Relaxed point defects in CuZn2AlTe4 (I-42m)

Each is one defect in a periodic cell, named by the atoms that it adds and removes. Nearby atoms may have rearranged, and its site needn't be the most stable one. Unless it was free, the lattice is the bulk crystal's, which may come from another functional.

One interstitial H atom (Al6Cu6HTe24Zn12, charge +1), relaxed in r2SCAN:
49
Lattice="3.0388 -9.1165 -6.0591 3.0388 9.1165 -6.0591 9.1165 -3.0388 6.0591" pbc="T T T"
Zn 6.087 -3.059 -9.094
Zn 9.213 -0.101 -8.986
Zn 5.975 3.145 -8.988
Te 4.521 -4.521 -7.548
Te 7.601 -1.557 -7.534
Te 4.525 1.532 -7.53
Al 6.181 -5.976 -6.149
Cu 3.046 -3.014 -6.058
Cu 9.127 -3.031 -6.061
Al 6.087 0.009 -6.046
Al 12.145 0 -6.025
Cu 9.115 3.037 -6.049
Al 6.067 6.071 -6.028
H 3.743 -8.356 -5.455
Te 4.541 -1.537 -4.578
Te 10.604 -1.539 -4.569
Te 7.629 1.544 -4.572
Te 4.53 4.523 -4.572
Te 13.64 -4.573 -4.527
Te 7.644 -4.507 -4.55
Te 4.743 -7.401 -4.371
Zn 3.053 0.026 -3.064
Zn 9.137 -6.087 -3.031
Zn 6.073 -3.015 -3.018
Zn 12.122 -3.018 -3.01
Zn 9.111 0.002 -3.021
Zn 6.094 3.041 -3.035
Zn 12.136 3.032 -3.041
Zn 9.104 6.056 -3.042
Te 10.627 -10.617 -1.517
Te 7.592 -7.562 -1.461
Te 4.587 -4.558 -1.457
Te 10.653 -4.578 -1.479
Te 1.533 -1.514 -1.518
Te 7.575 -1.49 -1.479
Te 4.599 1.491 -1.497
Te 10.66 1.495 -1.486
Te 7.571 4.583 -1.481
Cu 11.85 5.784 -0.276
Al 9.108 -3.04 -0.002
Cu 6.083 -0.001 0.001
Cu 12.152 0.005 -0.002
Al 9.097 3.016 -0.016
Te 10.66 -7.55 1.471
Te 7.57 -4.58 1.482
Te 4.591 -1.497 1.476
Te 10.659 -1.496 1.469
Te 7.569 1.486 1.48
Zn 9.14 0.004 2.999

One interstitial H atom (Al6Cu6HTe24Zn12, charge -1), loosely relaxed in r2SCAN:
49
Lattice="3.0388 -9.1165 -6.0591 3.0388 9.1165 -6.0591 9.1165 -3.0388 6.0591" pbc="T T T"
Zn 6.156 -3.029 -8.967
Te 4.575 -4.535 -7.507
Te 7.678 -1.472 -7.48
Te 4.578 1.595 -7.472
Al 6.085 -6.075 -5.986
Cu 3.085 -3.017 -6.044
Cu 9.091 -2.997 -5.978
Al 6.104 0.03 -6.013
Cu 3.063 3.03 -5.97
Te 4.524 -7.65 -4.615
Te 7.635 -4.527 -4.518
Te 4.56 -1.519 -4.54
Te 10.645 -1.534 -4.536
Te 7.645 1.569 -4.529
Te 4.548 4.577 -4.537
Te 13.717 -4.496 -4.305
Zn 9.224 -6.122 -3.081
Zn 6.094 -9.043 -3.049
Zn 3.109 -6.102 -3.047
Zn 6.099 -3.028 -2.983
Zn 3.046 0.029 -2.992
Zn 9.124 -0.009 -3.001
Zn 12.186 2.954 -3.042
Zn 6.071 3.056 -2.996
Zn 9.042 6.131 -3.038
Zn 12.136 -2.972 -2.892
Te 10.63 -10.595 -1.537
Te 7.619 -7.544 -1.485
Te 4.595 -4.579 -1.454
Te 1.525 -1.547 -1.509
Te 10.725 1.413 -1.483
Te 7.478 4.675 -1.49
Te 10.65 -4.566 -1.427
Te 7.583 -1.478 -1.437
Te 4.591 1.521 -1.448
H 10.476 4.409 -1.369
Cu 11.459 5.414 -0.542
Al 9.544 3.486 -0.339
Al 9.126 -9.112 0.003
Cu 6.117 -6.072 0.018
Al 3.058 -3.02 0.02
Al 9.103 -3.043 0.05
Cu 6.171 0.113 0.062
Te 4.592 -1.422 1.442
Te 7.741 1.676 1.357
Te 10.711 -7.595 1.462
Te 7.571 -4.577 1.537
Te 10.647 -1.491 1.531
Zn 9.076 0.117 2.974

One interstitial H atom (Al6Cu6HTe24Zn12, atomic moments summing to 0.5 μB), loosely relaxed in r2SCAN:
49
Lattice="3.0388 -9.1165 -6.0591 3.0388 9.1165 -6.0591 9.1165 -3.0388 6.0591" pbc="T T T"
Zn 6.065 -3.054 -9.098
Zn 9.204 -0.041 -8.991
Zn 6.038 3.121 -8.994
Te 7.605 -1.547 -7.551
Te 4.538 -4.539 -7.535
Te 4.532 1.532 -7.54
Al 6.171 -5.984 -6.054
Cu 3.061 -3.019 -6.06
Cu 9.168 -2.992 -6.089
Al 6.085 0.003 -6.056
Cu 9.114 3.037 -6.052
Al 6.033 6.099 -6.045
H 3.632 -8.416 -5.488
Te 13.632 -4.592 -4.565
Te 7.71 -4.449 -4.574
Te 4.544 -1.534 -4.567
Te 10.632 -1.525 -4.571
Te 7.621 1.544 -4.573
Te 4.523 4.526 -4.577
Te 4.861 -7.299 -4.244
Zn 9.117 -6.077 -3.028
Zn 6.083 -3.044 -3.026
Zn 12.143 -3.038 -3.028
Zn 3.028 0.008 -3.033
Zn 9.111 -0.005 -3.027
Zn 6.069 3.033 -3.029
Te 10.591 -10.661 -1.56
Te 10.662 -4.578 -1.476
Te 1.483 -1.541 -1.546
Te 7.572 -1.493 -1.479
Te 4.573 1.503 -1.481
Te 10.651 1.49 -1.492
Te 7.573 4.574 -1.502
Te 7.624 -7.568 -1.422
Te 4.578 -4.532 -1.424
Cu 11.879 5.824 -0.247
Al 9.156 -9.13 0.021
Al 9.112 -3.04 -0.003
Cu 6.067 -0.002 -0.005
Cu 12.148 -0.003 -0.006
Al 9.08 3.004 -0.009
Te 10.7 -7.58 1.47
Te 7.571 -4.582 1.474
Te 4.543 -1.477 1.463
Te 10.656 -1.498 1.478
Te 7.549 1.47 1.49
Zn 9.11 -6.116 2.982
Zn 6.03 -3.046 2.968
Zn 9.122 -0.012 3.027

Sb in place of one Te atom (Al6Cu6SbTe23Zn12, charge +1), relaxed in r2SCAN:
48
Lattice="3.0388 -9.1165 -6.0591 3.0388 9.1165 -6.0591 9.1165 -3.0388 6.0591" pbc="T T T"
Zn 6.101 -3.02 -9.128
Te 4.453 -4.474 -7.69
Te 7.604 -1.525 -7.556
Te 4.558 1.553 -7.529
Al 5.944 -6.214 -6.51
Cu 9.442 -2.721 -6.337
Al 6.092 0.015 -6.049
Al 6.069 6.138 -5.955
Al 12.217 -0.004 -5.936
Te 4.536 -1.59 -4.654
Te 13.697 -4.501 -4.553
Te 7.65 1.539 -4.583
Te 4.52 4.54 -4.575
Te 10.642 -1.535 -4.488
Te 7.069 -5.079 -4.357
Sb 4.951 -7.21 -4.308
Zn 3.041 -0.03 -3.159
Zn 6.106 3.053 -3.098
Zn 6.167 -9.093 -2.953
Zn 9.109 -6.212 -2.978
Zn 3.062 -6.005 -2.952
Zn 5.933 -3.048 -2.967
Zn 12.172 -3.038 -2.971
Zn 9.098 0.019 -3.001
Te 4.639 1.422 -1.648
Te 10.68 -10.577 -1.487
Te 10.62 -4.604 -1.529
Te 1.568 -1.458 -1.477
Te 7.555 -1.543 -1.533
Te 10.659 1.51 -1.471
Te 7.587 4.56 -1.503
Te 7.629 -7.618 -1.331
Te 4.539 -4.539 -1.327
Cu 11.934 5.876 -0.255
Cu 6.059 -0.042 -0.054
Cu 12.105 -6.096 -0.033
Al 9.091 -3.067 -0.029
Cu 12.158 0.004 -0.01
Al 9.133 3.055 0.005
Cu 6.111 -6.058 0.05
Te 10.641 -1.507 1.421
Te 7.523 1.504 1.398
Te 7.595 -4.566 1.526
Te 4.617 -1.457 1.535
Te 10.695 -7.536 1.555
Zn 9.085 0.015 2.902
Zn 9.135 -6.05 3.076
Zn 6.107 -3.019 3.053

Sb in place of one Te atom (Al16Cu16SbTe63Zn32, charge -1), relaxed in r2SCAN:
128
Lattice="0 -12.1553 -12.1183 -12.1553 0 -12.1183 12.1553 0 -12.1183" pbc="T T T"
Zn -3.017 -12.143 -33.319
Te -1.544 -10.598 -31.768
Cu -3.039 -9.118 -30.289
Te -4.537 -10.616 -28.807
Te 1.538 -10.615 -28.818
Te -1.538 -7.615 -28.807
Zn 3.035 -12.149 -27.273
Zn -6.089 -9.129 -27.264
Zn 0.005 -9.12 -27.272
Zn -9.11 -12.143 -27.246
Te -1.5 -10.658 -25.72
Te 4.579 -10.655 -25.718
Te -7.573 -10.642 -25.719
Te -4.582 -7.575 -25.724
Te 1.497 -7.574 -25.717
Te -1.5 -4.576 -25.717
Cu 6.081 -12.152 -24.237
Al -9.167 -9.165 -24.178
Al -3.045 -9.117 -24.237
Al 3.04 -9.114 -24.235
Cu 0.001 -6.072 -24.238
Al -3.043 -3.041 -24.22
Sb -10.71 -10.708 -22.782
Te -4.589 -10.654 -22.75
Te 7.583 -10.656 -22.752
Te -7.569 -7.568 -22.763
Te -1.5 -7.573 -22.752
Te 1.495 -4.57 -22.751
Te -1.504 -1.5 -22.759
Te 1.497 -10.657 -22.748
Te 4.58 -7.573 -22.747
Te -4.586 -4.586 -22.745
Zn -9.187 -12.082 -21.271
Zn -12.082 -9.185 -21.27
Zn -3.046 -12.15 -21.209
Zn -6.105 -9.11 -21.205
Zn -0.006 -9.114 -21.205
Zn 6.089 -9.118 -21.21
Zn -9.108 -6.104 -21.205
Zn -3.041 -6.08 -21.201
Zn 3.034 -6.065 -21.21
Zn -6.08 -3.041 -21.201
Zn 0.009 -3.013 -21.201
Te -7.621 -10.624 -19.66
Te -1.543 -10.613 -19.655
Te 4.539 -10.613 -19.66
Te -10.625 -7.619 -19.66
Te -4.539 -7.621 -19.656
Te 1.539 -7.615 -19.66
Te 7.622 -7.619 -19.656
Te -7.622 -4.536 -19.655
Te -1.539 -4.534 -19.663
Te 4.534 -4.531 -19.657
Te -4.536 -1.537 -19.664
Te 1.555 -1.543 -19.649
Al 0.001 -12.153 -18.17
Al -6.081 -12.143 -18.185
Cu -9.116 -9.115 -18.192
Cu -3.039 -9.112 -18.174
Cu 3.037 -9.117 -18.182
Al -12.143 -6.081 -18.184
Al -6.077 -6.077 -18.176
Al -0.004 -6.074 -18.174
Al 6.075 -6.078 -18.181
Cu -9.113 -3.038 -18.173
Cu -3.039 -3.037 -18.186
Cu 3.036 -3.039 -18.171
Al -6.075 -0.002 -18.174
Al -0.007 -0.005 -18.199
Te -4.539 -10.611 -16.691
Te 1.541 -10.612 -16.689
Te -7.62 -7.619 -16.693
Te -1.539 -7.618 -16.686
Te 4.537 -7.618 -16.695
Te -10.613 -4.537 -16.691
Te -4.535 -4.534 -16.692
Te 1.538 -4.536 -16.688
Te 7.62 -4.535 -16.694
Te -7.619 -1.537 -16.686
Te -1.544 -1.543 -16.691
Te 4.54 -1.538 -16.689
Zn -3.04 -12.143 -15.148
Zn -6.077 -9.111 -15.15
Zn 0.012 -9.108 -15.129
Zn -9.112 -6.077 -15.15
Zn -3.039 -6.074 -15.146
Zn 3.027 -6.087 -15.146
Zn 9.12 -6.075 -15.147
Zn -12.145 -3.039 -15.149
Zn -6.076 -3.039 -15.147
Zn -0.01 -3.041 -15.15
Zn 6.081 -3.035 -15.146
Zn -3.043 -0.009 -15.15
Te -1.505 -10.661 -13.611
Te -4.58 -7.574 -13.599
Te 1.511 -7.569 -13.601
Te -7.577 -4.578 -13.6
Te -1.497 -4.582 -13.595
Te 4.58 -4.58 -13.605
Te -10.666 -1.501 -13.61
Te -4.584 -1.496 -13.595
Te 1.498 -1.499 -13.601
Te 7.578 -1.497 -13.597
Cu -0.001 -12.152 -12.127
Al -3.021 -9.108 -12.116
Cu -6.078 -6.076 -12.123
Cu 0 -6.092 -12.121
Cu 6.077 -6.078 -12.122
Al -9.112 -3.02 -12.116
Al -3.042 -3.041 -12.119
Al 3.038 -3.044 -12.118
Cu -6.094 0 -12.122
Cu -0.001 -0.002 -12.121
Te -1.497 -7.576 -10.619
Te -4.582 -4.581 -10.631
Te 1.502 -4.589 -10.631
Te -7.579 -1.496 -10.62
Te -1.499 -1.498 -10.63
Te 4.581 -1.498 -10.633
Zn -3.035 -6.086 -9.105
Zn -6.088 -3.035 -9.106
Zn 0.005 -3.046 -9.092
Zn 3.041 -0.004 -9.087
Te -1.542 -4.538 -7.543
Te -4.54 -1.542 -7.545
Te 1.541 -1.542 -7.537
Cu -3.037 -3.036 -6.069
Te -1.543 -1.541 -4.571

Sb in place of one Te atom (Al16Cu16SbTe63Zn32, atomic moments summing to 0.7 μB), relaxed in r2SCAN:
128
Lattice="0 -12.1553 -12.1183 -12.1553 0 -12.1183 12.1553 0 -12.1183" pbc="T T T"
Te -1.553 -10.599 -31.752
Te -4.534 -10.613 -28.808
Te 1.547 -10.609 -28.813
Te -1.535 -7.614 -28.802
Zn 3.04 -12.147 -27.268
Zn 0.01 -9.118 -27.267
Te -7.552 -10.651 -25.736
Te -1.494 -10.656 -25.719
Te 4.584 -10.654 -25.716
Te -4.575 -7.566 -25.72
Te 1.502 -7.572 -25.716
Te -1.487 -4.57 -25.713
Cu 0.005 -12.153 -24.24
Cu 6.082 -12.149 -24.237
Al -3.036 -9.116 -24.239
Al 3.043 -9.112 -24.234
Cu -6.078 -6.08 -24.233
Cu 0.007 -6.074 -24.239
Sb -10.677 -10.68 -22.758
Te -4.58 -10.653 -22.753
Te 7.581 -10.656 -22.751
Te -7.584 -7.588 -22.764
Te -1.494 -7.571 -22.755
Te 1.498 -4.574 -22.751
Te 1.501 -10.656 -22.749
Te 4.585 -7.57 -22.749
Te -4.578 -4.578 -22.743
Te -1.494 -1.492 -22.718
Zn -9.181 -12.137 -21.262
Zn -12.136 -9.186 -21.26
Zn -3.037 -12.149 -21.212
Zn 9.119 -12.131 -21.186
Zn -6.088 -9.117 -21.211
Zn 0 -9.113 -21.21
Zn 6.088 -9.113 -21.209
Zn -9.112 -6.094 -21.21
Zn -3.033 -6.085 -21.205
Zn 3.042 -6.067 -21.209
Zn 0.024 -3.034 -21.186
Te -7.631 -10.622 -19.67
Te -1.54 -10.608 -19.659
Te 4.541 -10.61 -19.662
Te -10.621 -7.635 -19.669
Te -4.537 -7.623 -19.661
Te 1.543 -7.613 -19.664
Te 7.625 -7.617 -19.657
Te -7.623 -4.538 -19.66
Te -1.542 -4.534 -19.661
Te 4.539 -4.529 -19.658
Te -4.536 -1.541 -19.66
Te 1.558 -1.553 -19.634
Al 6.081 -12.153 -18.177
Al -6.081 -12.15 -18.185
Al 0.006 -12.15 -18.185
Cu -9.107 -9.111 -18.187
Cu -3.037 -9.114 -18.177
Cu 3.043 -9.111 -18.188
Cu 9.112 -9.107 -18.164
Al -12.149 -6.083 -18.185
Al -6.074 -6.076 -18.181
Al 0.002 -6.074 -18.178
Al 6.082 -6.073 -18.185
Cu -9.113 -3.039 -18.177
Cu -3.035 -3.035 -18.183
Cu 3.049 -3.044 -18.164
Al -0.001 -0.002 -18.184
Te -4.532 -10.61 -16.689
Te 1.545 -10.609 -16.698
Te -7.617 -7.618 -16.693
Te -1.542 -7.615 -16.695
Te 4.542 -7.615 -16.699
Te -10.61 -4.533 -16.689
Te -4.533 -4.533 -16.694
Te 1.542 -4.534 -16.69
Te 7.628 -4.528 -16.694
Te -7.616 -1.542 -16.694
Te -1.542 -1.542 -16.688
Te 4.544 -1.537 -16.684
Zn -3.032 -12.154 -15.152
Zn 3.061 -12.135 -15.155
Zn 0.021 -9.093 -15.154
Zn 6.08 -9.115 -15.157
Zn 3.043 -6.075 -15.157
Zn 9.123 -6.068 -15.151
Zn 6.09 -3.033 -15.151
Zn -6.075 -9.113 -15.147
Zn -9.113 -6.078 -15.148
Zn -3.034 -6.07 -15.148
Zn -6.071 -3.035 -15.148
Zn -0.002 -3.039 -15.148
Zn -3.039 -0.004 -15.148
Te -1.488 -10.631 -13.595
Te -4.58 -7.57 -13.603
Te 1.506 -7.551 -13.617
Te -7.571 -4.58 -13.604
Te -1.492 -4.58 -13.596
Te 4.591 -4.575 -13.601
Te -10.632 -1.485 -13.594
Te -4.58 -1.495 -13.597
Te 1.503 -1.495 -13.601
Te 7.586 -1.487 -13.593
Al 2.999 -9.157 -12.143
Al -3.036 -9.092 -12.102
Cu -6.073 -6.073 -12.122
Cu 0.004 -6.084 -12.118
Al -9.094 -3.036 -12.103
Al -3.035 -3.037 -12.117
Al 3.042 -3.038 -12.119
Al 9.122 -3.034 -12.119
Cu -6.083 0.001 -12.12
Cu 12.142 -0.01 -12.13
Te -1.497 -7.564 -10.617
Te -4.578 -4.579 -10.631
Te 1.505 -4.582 -10.631
Te -7.563 -1.5 -10.619
Te -1.491 -1.493 -10.631
Te 4.584 -1.494 -10.634
Zn -3.038 -6.077 -9.098
Zn -6.076 -3.039 -9.099
Zn 0.009 -3.038 -9.093
Zn 6.071 -3.035 -9.085
Zn 3.044 0 -9.09
Te -1.535 -4.533 -7.543
Te -4.533 -1.536 -7.544
Te 1.549 -1.54 -7.54
Cu -3.033 -3.034 -6.071
Te -1.535 -1.536 -4.573
Zn 0.002 -3.033 -3.034

Li in place of one Zn atom (Al12Cu12LiTe48Zn23, charge -1), relaxed in r2SCAN+rVV10:
96
Lattice="-9.073 -9.073 -6.0265 9.073 -9.073 -6.0265 6.0487 -6.0487 12.0531" pbc="T T T"
Te 1.494 -16.666 -10.591
Li -0.005 -15.129 -9.042
Te 1.536 -19.676 -7.498
Te -4.503 -13.639 -7.498
Te 1.539 -13.628 -7.492
Cu 3.022 -15.107 -6.017
Al -6.042 -12.099 -6.038
Al 0.043 -12.103 -6.037
Al 6.046 -12.082 -6.019
Cu -3.026 -9.085 -6.028
Cu 3.032 -9.076 -6.016
Te 1.529 -16.623 -4.56
Te -1.531 -13.629 -4.557
Te 4.52 -7.584 -4.552
Te 4.506 -19.679 -4.543
Te 4.521 -13.633 -4.543
Te -4.505 -10.58 -4.544
Te 7.583 -10.553 -4.549
Te 1.534 -10.544 -4.528
Te -1.548 -7.587 -4.545
Zn 3.008 -18.139 -3.015
Zn -0.002 -15.127 -3.03
Zn 6.052 -15.11 -3.011
Zn -3.018 -12.111 -3.022
Zn 3.018 -12.103 -3.016
Zn 9.074 -12.086 -3.013
Zn -6.066 -9.064 -3.049
Zn -0.003 -9.067 -3.004
Zn 6.055 -9.063 -2.978
Zn -3.044 -6.05 -3.01
Zn 3.039 -6.052 -3.013
Te 4.563 -16.646 -1.492
Te 1.474 -13.587 -1.481
Te 7.541 -13.583 -1.473
Te -1.493 -10.61 -1.478
Te 4.545 -10.626 -1.478
Te -4.576 -7.541 -1.474
Te 1.488 -7.531 -1.471
Te 7.521 -7.548 -1.464
Te -1.496 -4.561 -1.473
Al 3.026 -21.126 0.011
Cu 6.029 -18.145 -0.006
Al 3.016 -15.127 -0.006
Al 9.063 -15.125 0.015
Cu -0.011 -12.1 0.003
Cu 6.044 -12.101 0
Cu 12.093 -12.094 -0.001
Al -3.039 -9.071 -0.006
Al 3.026 -9.076 0.004
Al 9.024 -9.067 -0.016
Cu 6.047 -6.068 0.013
Cu -0.007 -6.049 0.005
Te 4.553 -19.631 1.465
Te 7.534 -16.667 1.474
Te 1.47 -16.645 1.48
Te -1.504 -13.581 1.483
Te 4.565 -13.598 1.47
Te 10.606 -13.582 1.478
Te 1.48 -10.611 1.478
Te 7.531 -10.63 1.49
Te -1.498 -7.539 1.478
Te 4.54 -7.53 1.495
Te 1.484 -4.555 1.474
Zn 3.037 -18.163 2.98
Zn -0.01 -15.117 3.015
Zn 6.049 -15.14 3.014
Zn 12.102 -15.107 3.017
Zn -3.033 -12.092 3.031
Zn 3.031 -12.102 3.004
Zn 9.057 -12.111 3.017
Zn -0.015 -9.079 3.019
Zn 6.041 -9.08 3.01
Zn 3.005 -6.046 3.023
Zn 9.057 -18.16 3.051
Te 10.57 -16.595 4.541
Te 1.557 -13.634 4.53
Te 10.533 -10.567 4.528
Te 7.577 -7.585 4.545
Te 4.505 -4.512 4.548
Te 4.51 -16.62 4.551
Te 7.582 -13.652 4.558
Te 13.624 -13.626 4.555
Te -1.533 -10.563 4.556
Te 4.504 -10.561 4.556
Te 1.525 -7.588 4.557
Cu -3.015 -15.122 6.019
Al -0.008 -12.141 6.036
Al 6.045 -12.107 6.027
Cu 3.013 -9.076 6.038
Cu 9.068 -9.071 6.023
Al 6.042 -6.047 6.025
Te 1.523 -10.562 7.503
Te 7.584 -10.568 7.499
Te 4.507 -7.581 7.505
Zn 6.042 -9.08 9.035
Te 7.524 -7.549 10.562
